Relaxed surfaces of CoPt2 (I4/mmm)

Miller indices refer to the conventional cell with roughly a = 2.7 Å, c = 11.4 Å. A slab's termination, or an adsorbate's site, needn't be the most stable one. Unless it was free, the lattice is the bulk crystal's, which may come from another functional.

A (001) slab (2 Co and 4 Pt atoms, net moment 5.6 μB), relaxed in RPBE:
6
Lattice="2.7487 0 0 0 2.7487 0 0 0 23.6229" pbc="T T F"
Pt 0 0 7.144
Co 1.374 1.374 8.906
Pt 0 0 10.74
Pt 1.374 1.374 12.883
Co 0 0 14.717
Pt 1.374 1.374 16.479

A (001) slab with H added as an adsorbate (10 Co, 1 H and 20 Pt atoms, net moment 27.6 μB), relaxed in RPBE with the first 15 atoms held:
31
Lattice="2.7487 5.4973 0 -5.4973 2.7487 0 0 0 23.6229" pbc="T T F"
Pt 0 0 5.894
Pt -2.749 2.749 5.894
Pt 0 2.749 5.894
Pt -2.749 5.497 5.894
Pt 0 5.497 5.894
Co -1.374 1.374 7.656
Co -4.123 4.123 7.656
Co -1.374 4.123 7.656
Co 1.374 4.123 7.656
Co -1.374 6.872 7.656
Pt 0 0 9.49
Pt -2.749 2.749 9.49
Pt 0 2.749 9.49
Pt -2.749 5.497 9.49
Pt 0 5.497 9.49
Pt -1.371 1.375 11.631
Pt -4.121 4.125 11.641
Pt -1.374 4.123 11.639
Pt 1.373 4.121 11.641
Pt -1.377 6.871 11.631
Co 0 0 13.449
Co -2.752 2.742 13.454
Co -0.003 2.752 13.47
Co -2.746 5.494 13.47
Co 0.003 5.504 13.454
Pt -1.384 1.367 15.213
Pt -1.374 4.123 15.223
Pt -1.365 6.879 15.213
Pt -4.129 4.104 15.277
Pt 1.38 4.142 15.277
H 1.374 2.749 16.342

A (001) slab with CO added as an adsorbate (1 C, 10 Co, 1 O and 20 Pt atoms, net moment 27.3 μB), relaxed in RPBE with the first 15 atoms held:
32
Lattice="2.7487 5.4973 0 -5.4973 2.7487 0 0 0 23.6229" pbc="T T F"
Pt 0 0 5.894
Pt -2.749 2.749 5.894
Pt 0 2.749 5.894
Pt -2.749 5.497 5.894
Pt 0 5.497 5.894
Co -1.374 1.374 7.656
Co -4.123 4.123 7.656
Co -1.374 4.123 7.656
Co 1.374 4.123 7.656
Co -1.374 6.872 7.656
Pt 0 0 9.49
Pt -2.749 2.749 9.49
Pt 0 2.749 9.49
Pt -2.749 5.497 9.49
Pt 0 5.497 9.49
Pt -1.375 1.37 11.626
Pt -4.123 4.123 11.636
Pt -1.373 4.127 11.625
Pt 1.377 4.12 11.649
Pt -1.377 6.875 11.648
Co -2.73 2.746 13.446
Co -0.018 2.752 13.447
Co -0.001 5.498 13.446
Co -0.003 0.019 13.458
Co -2.745 5.477 13.457
Pt -1.391 1.387 15.212
Pt -4.123 4.122 15.211
Pt -1.358 4.109 15.213
Pt 1.366 4.127 15.331
Pt -1.367 6.865 15.331
C -2.748 6.846 16.828
O -2.752 6.825 18.004

A (001) slab with CO added as an adsorbate (1 C, 10 Co, 1 O and 20 Pt atoms, net moment 27.2 μB), relaxed in RPBE with the first 15 atoms held:
32
Lattice="2.7487 5.4973 0 -5.4973 2.7487 0 0 0 23.6229" pbc="T T F"
Pt 0 0 5.894
Pt -2.749 2.749 5.894
Pt 0 2.749 5.894
Pt -2.749 5.497 5.894
Pt 0 5.497 5.894
Co -1.374 1.374 7.656
Co -4.123 4.123 7.656
Co -1.374 4.123 7.656
Co 1.374 4.123 7.656
Co -1.374 6.872 7.656
Pt 0 0 9.49
Pt -2.749 2.749 9.49
Pt 0 2.749 9.49
Pt -2.749 5.497 9.49
Pt 0 5.497 9.49
Pt -1.381 1.382 11.641
Pt -4.123 4.124 11.615
Pt -1.368 4.117 11.641
Pt 1.381 4.131 11.641
Pt -1.381 6.866 11.641
Co 0 5.499 13.448
Co 0.055 2.718 13.462
Co -5.464 2.806 13.462
Co -2.804 2.784 13.462
Co -2.782 5.445 13.462
Pt -1.403 1.39 15.196
Pt -1.346 4.11 15.196
Pt 1.388 4.153 15.197
Pt -1.389 6.844 15.197
Pt -4.123 4.124 15.481
C -4.125 4.127 17.359
O -4.126 4.129 18.516
